Relaxed surfaces of AlZn11Pt4 (P4/mmm)

Miller indices refer to the conventional cell with roughly a = 5.3 Å, c = 7.8 Å. A slab's termination, or an adsorbate's site, needn't be the most stable one. Unless it was free, the lattice is the bulk crystal's, which may come from another functional.

A (101) slab (2 Al, 8 Pt and 22 Zn atoms), relaxed in RPBE with the first 16 atoms held:
32
Lattice="5.4068 0 0 0 9.779 0 0 0 20.9926" pbc="T T F"
Zn 1.352 1.344 9.364
Zn 4.054 1.344 9.364
Al 0 3.8 9.37
Pt 2.703 3.8 9.37
Zn 1.352 6.256 9.377
Zn 4.054 6.256 9.377
Zn 0 8.69 9.37
Pt 2.703 8.69 9.37
Pt 0 2.306 11.623
Zn 2.703 2.306 11.623
Zn 1.352 4.761 11.631
Zn 4.054 4.761 11.631
Pt 0 7.195 11.623
Zn 2.703 7.195 11.623
Zn 1.352 9.629 11.615
Zn 4.054 9.629 11.615
Zn 2.703 0.412 6.912
Zn 2.703 5.308 6.906
Zn 1.332 2.822 6.961
Zn 4.075 2.822 6.961
Zn 1.325 7.741 6.993
Zn 4.082 7.741 6.993
Pt 0 0.388 7.234
Pt 0 5.212 7.292
Pt 2.703 5.685 13.743
Pt 2.703 0.818 13.764
Al 0 0.876 13.928
Zn 1.374 8.128 14.001
Zn 4.033 8.128 14.001
Zn 1.38 3.287 14.062
Zn 4.027 3.287 14.062
Zn 0 5.698 14.081

A (101) slab (2 Al, 8 Pt and 22 Zn atoms), relaxed in RPBE with the first 16 atoms held:
32
Lattice="5.4068 0 0 0 9.779 0 0 0 20.9926" pbc="T T F"
Zn 2.703 0.412 5.662
Zn 1.332 2.822 5.711
Zn 4.075 2.822 5.711
Zn 2.703 5.308 5.656
Zn 1.325 7.741 5.743
Zn 4.082 7.741 5.743
Pt 0 0.388 5.984
Pt 0 5.212 6.042
Zn 1.352 1.344 8.114
Zn 4.054 1.344 8.114
Al 0 3.8 8.12
Pt 2.703 3.8 8.12
Zn 1.352 6.256 8.127
Zn 4.054 6.256 8.127
Zn 0 8.69 8.12
Pt 2.703 8.69 8.12
Pt 0 2.288 10.293
Zn 2.703 2.366 10.411
Zn 1.318 4.739 10.415
Zn 4.089 4.739 10.415
Pt 0 7.16 10.361
Zn 2.703 7.222 10.36
Zn 1.329 9.61 10.381
Zn 4.078 9.61 10.381
Pt 2.703 0.815 12.507
Pt 2.703 5.693 12.483
Al 0 0.908 12.664
Zn 0 5.704 12.845
Zn 1.373 8.125 12.759
Zn 4.033 8.125 12.759
Zn 1.374 3.292 12.856
Zn 4.032 3.292 12.856

A (101) slab with C added as an adsorbate (4 Al, 1 C, 16 Pt and 44 Zn atoms), relaxed in RPBE with the first 32 atoms held:
65
Lattice="-10.8136 0 0 -5.4068 -9.779 0 0 0 20.9926" pbc="T T F"
Zn -13.517 -9.367 5.662
Zn -8.11 -9.367 5.662
Zn -12.146 -6.957 5.711
Zn -9.482 -6.957 5.711
Zn -6.739 -6.957 5.711
Zn -4.075 -6.957 5.711
Zn -8.11 -4.471 5.656
Zn -2.703 -4.471 5.656
Zn -9.489 -2.039 5.743
Zn -6.731 -2.039 5.743
Zn -4.082 -2.039 5.743
Zn -1.325 -2.039 5.743
Pt -10.814 -9.391 5.984
Pt -5.407 -9.391 5.984
Pt -10.814 -4.567 6.042
Pt -5.407 -4.567 6.042
Zn -14.868 -8.435 8.114
Zn -12.166 -8.435 8.114
Zn -9.461 -8.435 8.114
Zn -6.759 -8.435 8.114
Pt -13.517 -5.979 8.12
Al -10.814 -5.979 8.12
Pt -8.11 -5.979 8.12
Al -5.407 -5.979 8.12
Zn -12.166 -3.523 8.127
Zn -9.461 -3.523 8.127
Zn -6.759 -3.523 8.127
Zn -4.054 -3.523 8.127
Zn -10.814 -1.089 8.12
Pt -8.11 -1.089 8.12
Zn -5.407 -1.089 8.12
Pt -2.703 -1.089 8.12
Pt -5.461 -7.474 10.271
Zn -13.592 -7.407 10.345
Pt -5.411 -2.627 10.342
Zn -2.729 -2.566 10.338
Zn -6.729 -0.197 10.332
Pt -10.887 -7.509 10.357
Zn -8.171 -7.417 10.418
Zn -6.742 -5.05 10.411
Zn -12.139 -5.038 10.401
Zn -9.51 -5.045 10.44
Zn -4.105 -5.027 10.401
Pt -10.835 -2.606 10.399
Zn -8.138 -2.558 10.371
Zn -4.084 -0.176 10.378
Zn -1.345 -0.157 10.378
Zn -9.53 -0.167 10.549
Pt -8.123 -9.011 12.525
Pt -13.146 -8.803 12.471
Pt -8.035 -4.111 12.511
Pt -2.698 -4.08 12.48
Al -5.634 -8.687 12.657
Zn -1.416 -1.702 12.683
Al -10.645 -8.882 12.764
Zn -12.081 -6.421 12.839
Zn -4.002 -6.42 12.811
Zn -6.676 -1.701 12.77
C -14.814 -9.755 12.911
Zn -9.34 -6.484 12.921
Zn -6.725 -6.375 12.949
Zn -10.789 -4.145 12.886
Zn -5.359 -4.032 12.906
Zn -4.012 -1.65 12.867
Zn -9.374 -1.962 13.019

A (101) slab with C added as an adsorbate (4 Al, 1 C, 16 Pt and 44 Zn atoms), relaxed in RPBE with the first 32 atoms held:
65
Lattice="-10.8136 0 0 -5.4068 -9.779 0 0 0 20.9926" pbc="T T F"
Zn -13.517 -9.367 5.662
Zn -8.11 -9.367 5.662
Zn -12.146 -6.957 5.711
Zn -9.482 -6.957 5.711
Zn -6.739 -6.957 5.711
Zn -4.075 -6.957 5.711
Zn -8.11 -4.471 5.656
Zn -2.703 -4.471 5.656
Zn -9.489 -2.039 5.743
Zn -6.731 -2.039 5.743
Zn -4.082 -2.039 5.743
Zn -1.325 -2.039 5.743
Pt -10.814 -9.391 5.984
Pt -5.407 -9.391 5.984
Pt -10.814 -4.567 6.042
Pt -5.407 -4.567 6.042
Zn -14.868 -8.435 8.114
Zn -12.166 -8.435 8.114
Zn -9.461 -8.435 8.114
Zn -6.759 -8.435 8.114
Pt -13.517 -5.979 8.12
Al -10.814 -5.979 8.12
Pt -8.11 -5.979 8.12
Al -5.407 -5.979 8.12
Zn -12.166 -3.523 8.127
Zn -9.461 -3.523 8.127
Zn -6.759 -3.523 8.127
Zn -4.054 -3.523 8.127
Zn -10.814 -1.089 8.12
Pt -8.11 -1.089 8.12
Zn -5.407 -1.089 8.12
Pt -2.703 -1.089 8.12
Pt -10.802 -7.458 10.286
Pt -5.365 -7.517 10.306
Zn -6.704 -0.195 10.336
Zn -13.481 -7.414 10.41
Zn -8.077 -7.403 10.409
Zn -12.143 -5.038 10.409
Zn -9.501 -5.027 10.408
Zn -4.075 -5.015 10.416
Pt -10.83 -2.606 10.376
Zn -8.114 -2.566 10.355
Pt -5.403 -2.633 10.365
Zn -2.705 -2.538 10.359
Zn -9.507 -0.214 10.395
Zn -1.367 -0.16 10.409
Zn -4.083 -0.147 10.387
Zn -6.72 -5.05 10.46
C -15.091 -8.042 12.155
Pt -13.346 -9.094 12.477
Pt -8.269 -8.898 12.548
Pt -8.177 -4.075 12.5
Pt -2.673 -4.038 12.495
Al -10.83 -8.911 12.692
Zn -9.545 -6.484 12.825
Zn -12.21 -6.444 12.842
Zn -9.474 -1.686 12.821
Zn -6.784 -1.664 12.808
Zn -4.014 -1.647 12.77
Al -5.818 -9.019 12.921
Zn -10.83 -4.079 12.921
Zn -5.483 -3.953 12.876
Zn -1.37 -1.724 12.86
Zn -6.932 -6.433 13.002
Zn -4.134 -6.172 12.999

A (101) slab with C added as an adsorbate (4 Al, 1 C, 16 Pt and 44 Zn atoms), relaxed in RPBE with the first 32 atoms held:
65
Lattice="-10.8136 0 0 -5.4068 -9.779 0 0 0 20.9926" pbc="T T F"
Zn -12.194 -6.492 5.68
Zn -9.433 -6.492 5.68
Zn -6.787 -6.492 5.68
Zn -4.027 -6.492 5.68
Zn -10.814 -4.081 5.662
Zn -5.407 -4.081 5.662
Zn -9.44 -1.651 5.742
Zn -6.78 -1.651 5.742
Zn -4.033 -1.651 5.742
Zn -1.374 -1.651 5.742
Al -10.814 -8.903 5.815
Al -5.407 -8.903 5.815
Pt -13.517 -8.961 5.979
Pt -8.11 -8.961 5.979
Pt -8.11 -4.094 5.999
Pt -2.703 -4.094 5.999
Zn -13.517 -7.473 8.119
Pt -10.814 -7.473 8.119
Zn -8.11 -7.473 8.119
Pt -5.407 -7.473 8.119
Zn -12.166 -5.018 8.112
Zn -9.461 -5.018 8.112
Zn -6.759 -5.018 8.112
Zn -4.054 -5.018 8.112
Pt -10.814 -2.584 8.119
Zn -8.11 -2.584 8.119
Pt -5.407 -2.584 8.119
Zn -2.703 -2.584 8.119
Zn -9.461 -0.15 8.127
Zn -6.759 -0.15 8.127
Zn -4.054 -0.15 8.127
Zn -1.352 -0.15 8.127
Pt -13.485 -5.959 10.318
Al -10.76 -6.018 10.325
Al -5.355 -6.047 10.278
Zn -6.792 -3.456 10.318
Zn -10.792 -1.108 10.349
Pt -8.11 -1.019 10.316
Zn -14.816 -8.422 10.41
Zn -12.183 -8.402 10.412
Zn -9.408 -8.423 10.438
Zn -6.788 -8.422 10.415
Pt -8.053 -5.922 10.448
Zn -12.191 -3.513 10.387
Zn -9.419 -3.484 10.381
Zn -5.379 -1.115 10.381
Pt -2.684 -1.063 10.363
Zn -3.974 -3.506 10.566
Pt -5.737 -4.704 12.377
Pt -10.79 -4.582 12.404
Pt -5.386 -9.385 12.507
Pt -10.892 -9.327 12.526
Zn -1.29 -1.943 12.669
Zn -12.16 -6.986 12.837
Zn -9.52 -6.958 12.837
Zn -6.825 -7.046 12.836
Zn -4.081 -6.995 12.756
Zn -9.511 -2.026 12.847
Zn -6.862 -1.93 12.775
Zn -13.55 -9.346 12.932
Zn -8.126 -9.309 12.917
Zn -8.247 -4.42 12.941
Zn -13.265 -4.668 13.036
C -4.198 -3.709 12.98
Zn -4.156 -1.709 13.014

A (101) slab (4 Al, 16 Pt and 44 Zn atoms), relaxed in RPBE with the first 32 atoms held:
64
Lattice="-10.8136 0 0 -5.4068 -9.779 0 0 0 20.9926" pbc="T T F"
Zn -13.517 -9.367 5.662
Zn -8.11 -9.367 5.662
Zn -12.146 -6.957 5.711
Zn -9.482 -6.957 5.711
Zn -6.739 -6.957 5.711
Zn -4.075 -6.957 5.711
Zn -8.11 -4.471 5.656
Zn -2.703 -4.471 5.656
Zn -9.489 -2.039 5.743
Zn -6.731 -2.039 5.743
Zn -4.082 -2.039 5.743
Zn -1.325 -2.039 5.743
Pt -10.814 -9.391 5.984
Pt -5.407 -9.391 5.984
Pt -10.814 -4.567 6.042
Pt -5.407 -4.567 6.042
Zn -14.868 -8.435 8.114
Zn -12.166 -8.435 8.114
Zn -9.461 -8.435 8.114
Zn -6.759 -8.435 8.114
Pt -13.517 -5.979 8.12
Al -10.814 -5.979 8.12
Pt -8.11 -5.979 8.12
Al -5.407 -5.979 8.12
Zn -12.166 -3.523 8.127
Zn -9.461 -3.523 8.127
Zn -6.759 -3.523 8.127
Zn -4.054 -3.523 8.127
Zn -10.814 -1.089 8.12
Pt -8.11 -1.089 8.12
Zn -5.407 -1.089 8.12
Pt -2.703 -1.089 8.12
Pt -10.822 -7.489 10.288
Pt -5.416 -7.489 10.29
Zn -13.526 -7.392 10.428
Zn -8.12 -7.393 10.425
Zn -12.126 -5.036 10.429
Zn -9.503 -5.032 10.431
Zn -6.722 -5.035 10.427
Zn -4.097 -5.036 10.431
Pt -10.817 -2.614 10.353
Pt -5.41 -2.615 10.36
Zn -8.114 -2.537 10.367
Zn -2.706 -2.543 10.365
Zn -9.49 -0.156 10.393
Zn -6.734 -0.155 10.393
Zn -4.081 -0.157 10.394
Zn -1.328 -0.157 10.395
Pt -13.509 -8.937 12.521
Pt -8.104 -8.937 12.525
Pt -8.102 -4.054 12.493
Pt -2.697 -4.06 12.493
Al -10.803 -8.836 12.679
Al -5.395 -8.84 12.68
Zn -9.438 -1.627 12.805
Zn -6.762 -1.625 12.792
Zn -4.028 -1.627 12.796
Zn -1.354 -1.625 12.797
Zn -12.172 -6.461 12.907
Zn -9.43 -6.454 12.914
Zn -6.766 -6.461 12.896
Zn -4.025 -6.461 12.92
Zn -10.805 -4.039 12.87
Zn -5.398 -4.046 12.867

A (101) slab with O added as an adsorbate (4 Al, 1 O, 16 Pt and 44 Zn atoms), relaxed in RPBE with the first 32 atoms held:
65
Lattice="-10.8136 0 0 -5.4068 -9.779 0 0 0 20.9926" pbc="T T F"
Zn -13.517 -9.367 5.662
Zn -8.11 -9.367 5.662
Zn -12.146 -6.957 5.711
Zn -9.482 -6.957 5.711
Zn -6.739 -6.957 5.711
Zn -4.075 -6.957 5.711
Zn -8.11 -4.471 5.656
Zn -2.703 -4.471 5.656
Zn -9.489 -2.039 5.743
Zn -6.731 -2.039 5.743
Zn -4.082 -2.039 5.743
Zn -1.325 -2.039 5.743
Pt -10.814 -9.391 5.984
Pt -5.407 -9.391 5.984
Pt -10.814 -4.567 6.042
Pt -5.407 -4.567 6.042
Zn -14.868 -8.435 8.114
Zn -12.166 -8.435 8.114
Zn -9.461 -8.435 8.114
Zn -6.759 -8.435 8.114
Pt -13.517 -5.979 8.12
Al -10.814 -5.979 8.12
Pt -8.11 -5.979 8.12
Al -5.407 -5.979 8.12
Zn -12.166 -3.523 8.127
Zn -9.461 -3.523 8.127
Zn -6.759 -3.523 8.127
Zn -4.054 -3.523 8.127
Zn -10.814 -1.089 8.12
Pt -8.11 -1.089 8.12
Zn -5.407 -1.089 8.12
Pt -2.703 -1.089 8.12
Pt -5.407 -7.49 10.348
Zn -13.508 -7.39 10.339
Zn -8.119 -7.39 10.339
Pt -10.814 -7.534 10.352
Zn -12.124 -5.035 10.437
Zn -9.503 -5.035 10.437
Zn -6.731 -5.037 10.405
Zn -4.082 -5.037 10.405
Pt -10.814 -2.611 10.361
Pt -5.407 -2.617 10.365
Zn -8.105 -2.54 10.387
Zn -2.708 -2.54 10.387
Zn -9.484 -0.169 10.364
Zn -6.735 -0.184 10.431
Zn -4.078 -0.184 10.431
Zn -1.329 -0.169 10.364
Pt -13.599 -8.852 12.436
Pt -8.028 -8.852 12.436
Pt -8.088 -4.062 12.513
Pt -2.725 -4.062 12.513
Al -5.407 -8.893 12.7
Al -10.814 -8.843 12.787
Zn -5.407 -4.115 12.763
Zn -9.515 -1.641 12.782
Zn -1.298 -1.641 12.782
Zn -12.195 -6.467 12.897
Zn -9.432 -6.467 12.897
Zn -6.788 -6.472 12.854
Zn -4.026 -6.472 12.854
Zn -10.814 -4.087 12.854
Zn -6.972 -1.662 12.977
Zn -3.842 -1.662 12.977
O -5.407 -0.637 13.646

A (101) slab with O added as an adsorbate (4 Al, 1 O, 16 Pt and 44 Zn atoms), relaxed in RPBE with the first 32 atoms held:
65
Lattice="-10.8136 0 0 -5.4068 -9.779 0 0 0 20.9926" pbc="T T F"
Zn -13.517 -9.367 5.662
Zn -8.11 -9.367 5.662
Zn -12.146 -6.957 5.711
Zn -9.482 -6.957 5.711
Zn -6.739 -6.957 5.711
Zn -4.075 -6.957 5.711
Zn -8.11 -4.471 5.656
Zn -2.703 -4.471 5.656
Zn -9.489 -2.039 5.743
Zn -6.731 -2.039 5.743
Zn -4.082 -2.039 5.743
Zn -1.325 -2.039 5.743
Pt -10.814 -9.391 5.984
Pt -5.407 -9.391 5.984
Pt -10.814 -4.567 6.042
Pt -5.407 -4.567 6.042
Zn -14.868 -8.435 8.114
Zn -12.166 -8.435 8.114
Zn -9.461 -8.435 8.114
Zn -6.759 -8.435 8.114
Pt -13.517 -5.979 8.12
Al -10.814 -5.979 8.12
Pt -8.11 -5.979 8.12
Al -5.407 -5.979 8.12
Zn -12.166 -3.523 8.127
Zn -9.461 -3.523 8.127
Zn -6.759 -3.523 8.127
Zn -4.054 -3.523 8.127
Zn -10.814 -1.089 8.12
Pt -8.11 -1.089 8.12
Zn -5.407 -1.089 8.12
Pt -2.703 -1.089 8.12
Pt -10.814 -7.472 10.31
Pt -5.407 -7.519 10.286
Pt -5.407 -2.606 10.31
Zn -13.528 -7.385 10.442
Zn -8.099 -7.385 10.442
Zn -12.138 -5.023 10.414
Zn -9.49 -5.023 10.414
Pt -10.814 -2.605 10.377
Zn -8.111 -2.541 10.374
Zn -2.703 -2.541 10.374
Zn -9.493 -0.155 10.406
Zn -6.726 -0.159 10.353
Zn -4.088 -0.159 10.353
Zn -1.32 -0.155 10.406
Zn -6.705 -5.055 10.475
Zn -4.109 -5.055 10.475
Pt -13.467 -8.998 12.481
Pt -8.16 -8.998 12.481
Pt -8.09 -4.047 12.512
Pt -2.724 -4.047 12.512
Al -10.814 -8.879 12.669
Al -5.407 -8.773 12.767
Zn -5.407 -3.884 12.789
Zn -9.451 -1.601 12.811
Zn -6.79 -1.593 12.845
Zn -4.023 -1.593 12.845
Zn -1.362 -1.601 12.811
Zn -12.099 -6.464 12.853
Zn -9.528 -6.464 12.853
Zn -10.814 -4.001 12.851
Zn -7.029 -6.4 13.143
Zn -3.785 -6.4 13.143
O -5.407 -7.31 13.805
